Relaxed structures from a DFT study of the Al vacancy at the threading mixed (a+c) dislocation in AlN (P63mc)

They can include metastable forms and reference structures, such as a clean host or a free molecule. Learned potentials proposed many of the starting structures, and made any amorphous part.

The defect in the dipole's cell (Al335N336, charge -3), relaxed in r2SCAN:
671
Lattice="18.421 -18.8895 1.8583 18.7425 18.8895 -2.6399 0 0 9.9566" pbc="T T T"
N 22.906 11.672 -1.574
N 16.684 11.764 -1.491
N 19.835 11.952 -1.529
Al 27.478 7.24 -1.414
N 15.28 14.527 -1.372
Al 25.942 9.861 -1.28
N 21.58 14.422 -1.288
N 18.426 14.481 -1.247
Al 26.059 4.585 -1.051
Al 24.406 7.223 -1.107
Al 13.487 9.952 -1.149
Al 15.14 7.222 -1.015
Al 21.354 7.238 -0.954
Al 16.684 9.914 -0.973
Al 22.82 9.863 -1.045
Al 24.447 12.518 -1.038
N 20.376 17.112 -0.983
N 17.28 17.186 -0.971
Al 23.034 4.514 -0.853
Al 18.265 7.258 -0.919
Al 21.373 12.56 -0.859
Al 15.146 12.659 -0.944
Al 27.888 2.035 -0.768
Al 16.84 4.509 -0.799
Al 19.958 4.529 -0.784
Al 18.329 12.589 -0.823
Al 31.398 1.25 -0.675
Al 24.846 1.852 -0.673
Al 34.483 0.973 -0.645
Al 18.686 1.822 -0.576
Al 21.768 1.822 -0.602
Al 20.058 15.267 -0.597
Al 16.941 15.351 -0.602
Al 29.573 -0.488 -0.517
Al 23.59 -0.875 -0.373
Al 26.66 -0.799 -0.379
N 31.88 4.675 -0.294
Al 18.891 18.003 -0.278
Al 25.456 -3.561 -0.097
Al 9.438 0.451 -0.07
Al 33.416 3.699 -0.088
N 30.359 -4.284 -0.019
N 7.088 4.413 -0.014
Al 28.642 -3.458 0.121
Al 6.545 0.768 0.052
Al 3.486 0.852 0.061
Al 27.19 -6.241 0.196
Al 13.186 -3.681 0.243
N 28.991 4.638 0.334
N 8.829 7.103 0.309
Al 5.427 3.529 0.39
N 10.366 4.274 0.483
N 27.447 7.249 0.468
N 10.393 9.924 0.467
Al 30.356 -6.123 0.552
N 8.729 -4.663 0.63
Al 8.618 3.431 0.601
N 25.915 9.887 0.607
Al 11.774 -6.375 0.714
Al 30.557 3.864 0.739
Al 7.197 6.205 0.706
N 11.958 7.12 0.658
N 7.188 -7.268 0.78
N 26.056 4.557 0.83
N 24.417 7.21 0.785
N 13.496 9.958 0.77
N 32.622 -1.569 0.906
Al 29.016 6.4 0.888
N 15.121 7.195 0.903
N 16.636 9.941 0.945
N 22.861 9.9 0.86
N 24.421 12.571 0.851
Al 10.262 -9.021 0.977
Al 10.278 -3.881 1.002
N 13.68 4.409 0.969
N 23.049 4.494 1.039
Al 10.368 6.129 1.047
N 18.262 7.196 0.995
N 21.366 7.19 0.954
Al 27.469 9.008 1.038
N 21.381 12.628 1.05
N 15.139 12.69 0.966
Al 32.24 -3.396 1.112
N 27.938 1.956 1.116
N 16.855 4.478 1.108
N 19.977 4.492 1.116
N 18.267 12.656 1.087
Al 8.744 -6.415 1.198
N 5.83 -4.566 1.155
N 31.413 1.401 1.221
N 24.875 1.819 1.226
Al 11.939 8.98 1.203
N 34.485 1.049 1.262
N 12.505 1.608 1.337
N 15.608 1.752 1.321
N 18.706 1.79 1.326
N 21.794 1.792 1.298
Al 25.969 6.353 1.296
Al 24.389 8.994 1.341
N 19.765 9.931 1.264
N 20.011 15.337 1.308
N 16.891 15.384 1.3
N 29.55 -0.526 1.355
Al 27.617 3.749 1.391
Al 13.57 6.268 1.417
Al 15.086 9.034 1.445
Al 13.525 11.787 1.362
N 7.798 -1.967 1.497
N 20.529 -0.914 1.541
N 23.609 -0.903 1.526
N 26.667 -0.835 1.515
Al 22.912 6.317 1.514
Al 18.242 9.037 1.529
Al 21.29 9.018 1.484
Al 22.887 11.651 1.505
N 4.728 -1.822 1.598
N 11.324 -1.33 1.638
N 14.357 -1.001 1.644
N 17.444 -0.925 1.578
Al 34.252 -0.79 1.608
Al 12.179 3.439 1.554
Al 24.61 3.638 1.636
Al 16.728 6.324 1.578
Al 19.836 6.331 1.599
Al 16.706 11.726 1.569
Al 19.821 11.683 1.608
N 18.845 18.057 1.621
N 22.318 -14.391 1.715
N 19.205 -14.342 1.733
Al 7.378 -3.753 1.724
N 22.347 -3.62 1.746
Al 15.334 3.584 1.722
Al 21.547 3.62 1.743
Al 15.267 14.455 1.693
N 19.25 -3.618 1.767
N 25.475 -3.59 1.811
Al 31.311 -0.506 1.753
N 9.416 0.486 1.793
Al 18.458 3.621 1.771
N 33.39 3.789 1.784
Al 18.436 14.391 1.804
Al 21.534 14.352 1.778
Al 18.831 -17.996 1.945
N 16.155 -14.273 1.891
N 20.932 -11.688 1.881
N 24.076 -11.736 1.938
N 22.549 -9.019 1.946
N 20.943 -6.318 1.889
N 24.064 -6.319 1.928
N 16.182 -3.637 1.876
N 6.557 0.818 1.943
Al 23.374 0.923 1.941
Al 26.473 1.001 1.882
Al 29.568 1.38 1.915
N 17.84 -11.646 1.982
N 19.434 -8.992 1.971
N 17.85 -6.31 1.974
Al 4.39 -3.644 1.971
N 28.65 -3.463 2.016
Al 14.134 0.833 2.019
N 3.505 0.897 1.959
Al 17.204 0.9 1.997
Al 20.286 0.911 1.978
Al 33.031 2.008 2.035
N 16.351 -8.98 2.142
N 25.688 -9.024 2.067
N 27.21 -6.255 2.106
N 13.163 -3.759 2.111
Al 17.273 17.115 2.104
Al 20.352 17.059 2.093
Al 20.729 -15.308 2.217
N 14.789 -6.342 2.196
Al 19.023 -1.8 2.219
Al 22.107 -1.796 2.193
Al 25.197 -1.758 2.205
Al 28.29 -1.626 2.206
Al 11.175 0.524 2.183
Al 17.663 -15.269 2.299
N 14.777 -11.609 2.257
Al 15.953 -1.824 2.293
Al 9.486 -1.491 2.336
Al 6.337 -1.024 2.276
Al 3.23 -0.937 2.329
N 5.446 3.57 2.297
Al 22.475 -12.623 2.431
Al 20.82 -4.505 2.39
Al 23.939 -4.493 2.412
Al 12.902 -1.969 2.404
Al 19.376 -12.588 2.459
Al 20.987 -9.905 2.523
N 13.28 -8.975 2.457
Al 19.411 -7.2 2.537
Al 22.511 -7.21 2.507
N 30.393 -6.124 2.475
Al 17.747 -4.505 2.466
N 8.622 3.432 2.489
N 30.423 3.714 2.511
Al 17.906 -9.882 2.63
Al 24.107 -9.931 2.565
Al 25.65 -7.192 2.611
N 11.729 -6.343 2.594
Al 27.115 -4.407 2.559
Al 8.187 1.59 2.649
N 7.219 6.224 2.615
Al 16.322 -12.542 2.65
N 11.736 -11.6 2.673
Al 16.351 -7.203 2.704
Al 14.725 -4.551 2.664
Al 5.103 1.734 2.655
Al 2.02 1.792 2.66
Al 27.247 -9.943 2.759
N 10.156 -3.659 2.773
Al 31.962 4.612 2.819
N 28.966 6.362 2.77
Al 14.846 -9.858 2.89
N 10.221 -8.996 2.859
Al 28.802 -7.114 2.871
N 27.438 8.98 2.921
Al 13.299 -12.487 3.046
Al 13.302 -7.211 3.019
N 32.161 -3.417 2.985
Al 7.095 4.371 3.049
N 10.413 6.125 2.97
N 8.702 -6.359 3.079
Al 11.709 -4.557 3.11
Al 30.435 -4.301 3.08
N 11.957 8.961 3.119
N 25.934 6.31 3.186
N 24.388 8.965 3.232
Al 11.792 -9.857 3.271
N 27.527 3.672 3.257
N 13.578 6.24 3.329
N 13.532 11.799 3.279
N 12.144 3.447 3.443
Al 29.09 4.62 3.45
N 22.899 6.264 3.409
Al 8.809 7.089 3.37
N 15.069 9.019 3.356
N 21.353 8.954 3.422
N 22.897 11.663 3.396
Al 10.263 -7.25 3.452
N 34.214 -0.753 3.497
N 24.557 3.584 3.528
N 16.696 6.282 3.484
N 19.811 6.28 3.497
N 18.165 8.983 3.468
Al 10.38 9.914 3.529
N 16.694 11.755 3.477
N 19.828 11.758 3.532
N 7.289 -3.66 3.591
N 31.293 -0.52 3.623
N 15.298 3.55 3.627
N 21.504 3.57 3.642
Al 10.431 4.304 3.574
Al 27.48 7.237 3.566
N 15.292 14.518 3.607
Al 8.833 -4.627 3.748
N 18.418 3.577 3.674
Al 11.957 7.132 3.719
Al 25.929 9.854 3.696
N 18.457 14.446 3.707
N 21.556 14.397 3.672
N 18.844 -17.943 3.847
N 23.329 0.874 3.842
N 26.43 0.95 3.785
N 29.529 1.325 3.803
Al 13.503 9.946 3.828
Al 7.21 -7.258 3.878
N 4.331 -3.583 3.864
N 14.104 0.794 3.914
N 17.166 0.857 3.896
N 20.243 0.865 3.879
N 33.021 2.055 3.914
Al 26.061 4.585 3.928
Al 24.418 7.216 3.88
Al 19.78 9.899 3.945
Al 22.864 9.869 3.948
Al 24.445 12.515 3.942
Al 32.628 -1.655 3.973
Al 13.667 4.461 4.03
Al 15.126 7.214 3.974
Al 21.363 7.206 4.034
Al 16.657 9.922 4.019
Al 15.149 12.654 4.036
N 20.379 17.104 3.997
N 17.29 17.168 4.006
N 20.744 -15.271 4.12
N 18.983 -1.84 4.118
N 22.069 -1.836 4.095
N 25.165 -1.801 4.107
N 28.252 -1.683 4.102
N 11.158 0.554 4.059
Al 23.032 4.528 4.124
Al 18.258 7.221 4.071
Al 21.395 12.568 4.131
N 17.666 -15.225 4.195
N 15.912 -1.866 4.189
N 9.43 -1.379 4.237
N 6.285 -0.962 4.18
N 3.179 -0.875 4.231
Al 27.887 2.036 4.211
Al 16.84 4.525 4.178
Al 19.958 4.534 4.197
Al 18.304 12.603 4.166
N 22.484 -12.597 4.334
Al 5.825 -4.601 4.252
N 20.791 -4.53 4.29
N 23.92 -4.519 4.32
N 12.884 -2.024 4.283
Al 34.481 0.979 4.335
Al 31.397 1.251 4.305
Al 24.844 1.856 4.305
N 19.375 -12.563 4.356
N 20.98 -9.896 4.422
N 19.386 -7.209 4.433
N 22.5 -7.219 4.411
N 17.706 -4.536 4.36
Al 12.508 1.68 4.407
Al 15.596 1.797 4.395
Al 18.685 1.828 4.402
Al 21.769 1.828 4.375
Al 16.961 15.331 4.376
Al 20.062 15.269 4.393
N 16.307 -12.513 4.537
N 17.886 -9.873 4.522
N 24.113 -9.925 4.473
N 25.654 -7.206 4.524
N 14.667 -4.588 4.549
N 27.106 -4.443 4.475
Al 29.572 -0.488 4.462
N 8.138 1.655 4.541
Al 17.362 -17.042 4.575
N 16.311 -7.216 4.593
Al 7.738 -2.048 4.595
Al 20.509 -0.884 4.618
Al 23.59 -0.873 4.605
Al 26.66 -0.798 4.599
N 1.976 1.843 4.56
N 5.063 1.788 4.555
N 27.265 -9.956 4.675
Al 4.687 -1.875 4.676
Al 11.291 -1.211 4.734
Al 14.344 -0.951 4.72
Al 17.429 -0.89 4.655
N 31.88 4.679 4.685
Al 18.895 18 4.701
Al 19.243 -14.378 4.815
Al 22.341 -14.423 4.789
N 14.812 -9.862 4.776
N 28.821 -7.136 4.789
Al 19.238 -3.593 4.845
Al 22.33 -3.596 4.82
N 13.26 -12.498 4.925
N 13.252 -7.237 4.903
Al 25.457 -3.56 4.882
Al 9.439 0.452 4.908
Al 33.415 3.702 4.891
Al 16.213 -14.313 4.985
Al 24.076 -11.75 5.007
Al 20.949 -11.703 4.96
Al 22.547 -9.017 5.02
Al 20.937 -6.302 4.967
Al 24.052 -6.303 5.001
N 11.632 -4.636 4.979
N 30.361 -4.289 4.96
Al 16.181 -3.606 4.961
Al 6.546 0.771 5.031
Al 3.486 0.856 5.039
N 7.088 4.414 4.965
Al 17.874 -11.662 5.069
Al 19.446 -8.99 5.052
Al 25.676 -9.025 5.134
Al 17.855 -6.294 5.058
Al 28.643 -3.46 5.101
N 11.754 -9.878 5.153
Al 16.377 -8.978 5.231
Al 27.192 -6.242 5.175
Al 13.185 -3.681 5.222
N 10.217 -7.279 5.332
Al 14.806 -6.32 5.29
N 28.988 4.639 5.312
N 8.83 7.103 5.288
Al 14.828 -11.63 5.35
Al 5.427 3.53 5.368
N 27.444 7.247 5.446
N 10.395 9.923 5.444
Al 30.36 -6.127 5.532
N 10.365 4.274 5.461
Al 13.317 -8.987 5.552
N 8.723 -4.668 5.61
Al 8.618 3.432 5.58
N 11.961 7.118 5.636
N 25.909 9.88 5.58
Al 11.772 -6.377 5.693
Al 30.555 3.869 5.715
Al 7.197 6.205 5.684
N 13.504 9.952 5.742
Al 11.787 -11.625 5.772
N 7.18 -7.274 5.759
N 26.056 4.556 5.809
N 24.412 7.208 5.768
N 22.865 9.899 5.824
N 24.422 12.566 5.828
N 32.626 -1.573 5.881
N 13.681 4.408 5.947
Al 29.014 6.4 5.868
N 15.128 7.193 5.888
N 21.36 7.167 5.908
N 16.637 9.945 5.906
N 19.772 9.903 5.892
N 15.138 12.686 5.943
Al 10.257 -9.022 5.956
Al 10.274 -3.887 5.981
N 23.049 4.496 6.014
Al 10.369 6.128 6.027
N 18.276 7.177 5.953
Al 27.466 9.007 6.015
N 18.26 12.63 6.044
N 21.389 12.604 6.005
N 5.821 -4.572 6.133
Al 32.252 -3.4 6.092
N 27.938 1.955 6.095
N 16.856 4.482 6.082
N 19.977 4.486 6.095
Al 8.739 -6.42 6.178
N 34.489 1.04 6.24
N 31.416 1.395 6.201
N 24.875 1.818 6.203
Al 11.943 8.979 6.18
N 29.551 -0.528 6.334
N 12.505 1.607 6.316
N 15.609 1.752 6.297
N 18.705 1.788 6.303
N 21.795 1.792 6.275
Al 25.966 6.352 6.281
Al 24.385 8.992 6.345
Al 13.525 11.784 6.34
N 20.011 15.318 6.293
N 16.906 15.363 6.274
Al 27.617 3.749 6.371
Al 13.574 6.267 6.402
Al 15.097 9.034 6.448
N 17.32 -16.994 6.473
N 7.796 -1.971 6.475
N 20.529 -0.914 6.518
N 23.609 -0.903 6.504
N 26.668 -0.835 6.493
Al 12.18 3.438 6.534
Al 22.904 6.317 6.516
Al 21.307 8.993 6.525
Al 22.892 11.644 6.497
N 4.723 -1.832 6.577
N 11.325 -1.33 6.617
N 14.358 -1.001 6.622
N 17.444 -0.926 6.556
Al 34.258 -0.801 6.584
Al 24.608 3.638 6.614
Al 16.741 6.329 6.586
Al 19.84 6.322 6.595
Al 18.241 9.021 6.572
Al 16.703 11.72 6.561
Al 19.825 11.654 6.65
N 18.848 18.05 6.598
N 22.318 -14.39 6.694
N 19.205 -14.34 6.711
Al 7.372 -3.755 6.702
N 19.25 -3.617 6.745
N 22.347 -3.62 6.724
Al 31.313 -0.51 6.731
Al 15.337 3.586 6.702
Al 21.549 3.618 6.723
Al 15.272 14.452 6.67
N 25.475 -3.59 6.789
N 9.415 0.484 6.771
Al 18.457 3.62 6.751
N 33.391 3.785 6.762
Al 21.527 14.323 6.781
Al 18.448 14.353 6.817
Al 18.83 -17.991 6.923
N 16.155 -14.271 6.87
N 20.932 -11.687 6.86
N 24.076 -11.736 6.917
N 19.434 -8.992 6.949
N 22.549 -9.019 6.924
N 20.943 -6.317 6.867
N 24.064 -6.319 6.906
Al 4.378 -3.655 6.948
N 16.182 -3.637 6.854
N 6.556 0.815 6.921
N 3.505 0.895 6.937
Al 23.375 0.923 6.919
Al 26.473 1.001 6.86
Al 29.57 1.38 6.893
N 17.84 -11.646 6.96
N 25.688 -9.024 7.045
N 17.85 -6.309 6.952
N 28.651 -3.464 6.995
Al 14.135 0.834 6.997
Al 17.204 0.9 6.976
Al 20.287 0.911 6.956
Al 33.033 2.003 7.012
N 16.351 -8.98 7.121
N 27.211 -6.255 7.084
N 13.163 -3.759 7.089
Al 20.354 17.049 7.073
Al 17.279 17.101 7.082
Al 20.728 -15.307 7.196
N 14.777 -11.608 7.235
N 14.789 -6.342 7.174
Al 19.024 -1.8 7.197
Al 22.107 -1.796 7.171
Al 25.198 -1.758 7.184
Al 28.29 -1.626 7.184
Al 11.174 0.523 7.162
Al 17.662 -15.267 7.278
Al 15.953 -1.823 7.272
Al 9.486 -1.493 7.313
Al 6.335 -1.028 7.255
Al 3.231 -0.938 7.309
N 5.446 3.569 7.275
Al 19.376 -12.587 7.438
Al 22.475 -12.622 7.41
N 13.279 -8.974 7.435
Al 17.747 -4.505 7.444
Al 20.82 -4.504 7.368
Al 23.939 -4.493 7.39
Al 12.903 -1.968 7.382
Al 20.987 -9.905 7.501
Al 24.107 -9.931 7.544
Al 19.411 -7.199 7.515
Al 22.511 -7.21 7.485
N 30.394 -6.126 7.453
Al 27.115 -4.407 7.537
N 8.621 3.431 7.467
N 30.423 3.713 7.487
Al 16.322 -12.54 7.629
Al 17.906 -9.881 7.608
Al 25.65 -7.192 7.589
N 11.729 -6.344 7.572
Al 14.725 -4.551 7.642
Al 8.186 1.589 7.627
Al 5.103 1.733 7.633
Al 2.021 1.791 7.638
N 7.219 6.223 7.593
N 11.735 -11.6 7.652
Al 27.247 -9.943 7.737
Al 16.351 -7.203 7.683
N 28.966 6.362 7.749
N 10.219 -8.997 7.837
Al 28.802 -7.115 7.849
N 10.156 -3.66 7.751
Al 31.962 4.609 7.797
Al 14.846 -9.857 7.868
N 10.412 6.125 7.949
N 27.448 8.983 7.898
Al 13.299 -12.485 8.025
Al 13.302 -7.21 7.997
N 32.165 -3.42 7.962
Al 7.095 4.371 8.027
N 8.701 -6.362 8.057
Al 11.709 -4.556 8.088
Al 30.438 -4.301 8.057
N 11.944 8.964 8.095
Al 11.792 -9.856 8.25
N 27.528 3.671 8.236
N 25.934 6.31 8.166
N 24.418 8.976 8.223
N 13.577 6.239 8.309
Al 8.809 7.089 8.348
N 21.477 8.871 8.312
N 15.029 9.029 8.346
N 13.523 11.804 8.256
Al 10.264 -7.251 8.431
N 12.145 3.446 8.422
Al 29.09 4.62 8.428
N 22.904 6.232 8.403
N 18 8.89 8.356
N 34.219 -0.763 8.473
N 24.561 3.573 8.506
N 16.689 6.244 8.48
N 19.81 6.266 8.49
Al 10.374 9.915 8.506
N 7.286 -3.663 8.568
N 31.295 -0.523 8.601
N 15.294 3.536 8.607
N 21.504 3.558 8.622
Al 10.433 4.305 8.554
Al 8.832 -4.628 8.725
N 18.418 3.565 8.654
Al 11.959 7.134 8.695
N 18.845 -17.946 8.825
N 4.32 -3.597 8.838
N 23.329 0.87 8.821
N 26.432 0.948 8.763
N 29.53 1.324 8.781
Al 7.21 -7.263 8.856
N 14.102 0.789 8.892
N 17.165 0.852 8.875
N 20.243 0.86 8.857
N 33.023 2.05 8.891
Al 32.631 -1.657 8.952
N 11.157 0.554 9.037
Al 13.67 4.461 9.007
N 20.744 -15.273 9.098
N 18.982 -1.842 9.096
N 22.069 -1.838 9.073
N 25.166 -1.802 9.086
N 28.252 -1.683 9.081
N 17.667 -15.228 9.173
Al 5.822 -4.604 9.23
N 15.911 -1.868 9.168
N 9.43 -1.381 9.215
N 6.283 -0.966 9.157
N 3.179 -0.88 9.209
N 19.375 -12.564 9.334
N 22.484 -12.597 9.312
N 17.706 -4.537 9.338
N 20.79 -4.531 9.268
N 23.92 -4.519 9.298
N 12.884 -2.025 9.261
N 20.98 -9.896 9.401
N 19.386 -7.21 9.412
N 22.5 -7.219 9.389
Al 12.508 1.679 9.384
Al 15.594 1.791 9.373
N 16.308 -12.514 9.515
N 17.886 -9.874 9.5
N 24.112 -9.925 9.451
N 25.652 -7.206 9.503
N 14.668 -4.588 9.527
N 27.105 -4.442 9.453
N 8.137 1.653 9.519
N 1.977 1.841 9.538
N 5.063 1.786 9.533
Al 17.364 -17.045 9.554
N 16.312 -7.217 9.572
Al 7.738 -2.05 9.573
Al 17.428 -0.893 9.634
Al 20.509 -0.887 9.596
N 27.26 -9.956 9.653
Al 4.684 -1.884 9.653
Al 11.291 -1.211 9.711
Al 14.343 -0.953 9.699
Al 19.243 -14.379 9.793
Al 22.341 -14.424 9.768
N 14.813 -9.862 9.754
N 28.817 -7.134 9.767
Al 19.238 -3.595 9.824
Al 22.33 -3.597 9.799
N 13.261 -12.5 9.903
Al 20.949 -11.703 9.938
N 13.254 -7.237 9.882
Al 20.937 -6.303 9.945
Al 16.181 -3.607 9.939
Al 16.213 -14.314 9.963
Al 24.076 -11.75 9.985
Al 17.874 -11.663 10.047
Al 19.446 -8.991 10.031
Al 22.546 -9.017 9.999
Al 17.856 -6.295 10.036
Al 24.051 -6.303 9.979
N 11.634 -4.635 9.957
N 11.757 -9.878 10.131
Al 25.674 -9.025 10.112
Al 16.377 -8.979 10.21
Al 14.829 -11.631 10.328
N 10.221 -7.277 10.31
Al 14.807 -6.321 10.268
Al 13.319 -8.986 10.53
Al 11.787 -11.625 10.75
N 17.321 -16.998 11.45
